Relaxed crystal structures

Eu2AlO3N (I4mm), relaxed in r2SCAN:
{"group": "I4mm", "cell": {"a": 3.679, "c": 12.361}, "sites": [["Al", "2a", 0, 0, 0.004], ["O", "4b", 0, 0.5, -0.0028], ["N", "2a", 0, 0, 0.169], ["O", "2a", 0, 0, 0.8357], ["Eu", "2a", 0, 0, 0.359], ["Eu", "2a", 0, 0, 0.6471]]}

LaEuO2S (P3m1), relaxed in r2SCAN:
{"group": "P3m1", "cell": {"a": 3.98, "c": 6.824}, "sites": [["S", "1a", 0, 0, 0], ["Eu", "1b", "1/3", "2/3", 0.2677], ["La", "1c", "2/3", "1/3", 0.7066], ["O", "1b", "1/3", "2/3", 0.6128], ["O", "1c", "2/3", "1/3", 0.3555]]}

Eu2MgSiO6 (Fm-3m), relaxed in PBE:
{"group": "Fm-3m", "cell": {"a": 7.556}, "sites": [["Si", "4a", 0, 0, 0], ["Mg", "4b", 0.5, 0.5, 0.5], ["Eu", "8c", 0.25, 0.25, 0.25], ["O", "24e", 0.2355, 0, 0]]}

Eu2O(O2)2 (P-3m1), relaxed in PBE:
{"group": "P-3m1", "cell": {"a": 4.012, "c": 7.291}, "sites": [["Eu", "2d", "1/3", "2/3", 0.2005], ["O", "1a", 0, 0, 0], ["O", "2d", "1/3", "2/3", 0.6359], ["O", "2d", "1/3", "2/3", 0.8362]]}

LaEuO2Se (I4mm), relaxed in r2SCAN:
{"group": "I4mm", "cell": {"a": 3.962, "c": 12.728}, "sites": [["Se", "2a", 0, 0, 0], ["Eu", "2a", 0, 0, 0.6532], ["La", "2a", 0, 0, 0.3431], ["O", "4b", 0, 0.5, 0.2451]]}

LaEuO2Se (Cmcm), relaxed in PBE:
{"group": "Cmcm", "cell": {"a": 5.631, "b": 12.82, "c": 5.639}, "sites": [["Eu", "4c", 0, 0.9093, 0.25], ["La", "4c", 0, 0.5973, 0.25], ["Se", "4c", 0, 0.2504, 0.25], ["O", "8e", 0.2486, 0, 0]]}

LaEuO2Se (Cmcm), relaxed in r2SCAN:
{"group": "Cmcm", "cell": {"a": 5.601, "b": 12.682, "c": 5.6}, "sites": [["Eu", "4c", 0, 0.9088, 0.25], ["La", "4c", 0, 0.5996, 0.25], ["Se", "4c", 0, 0.2504, 0.25], ["O", "8e", 0.2466, 0, 0]]}
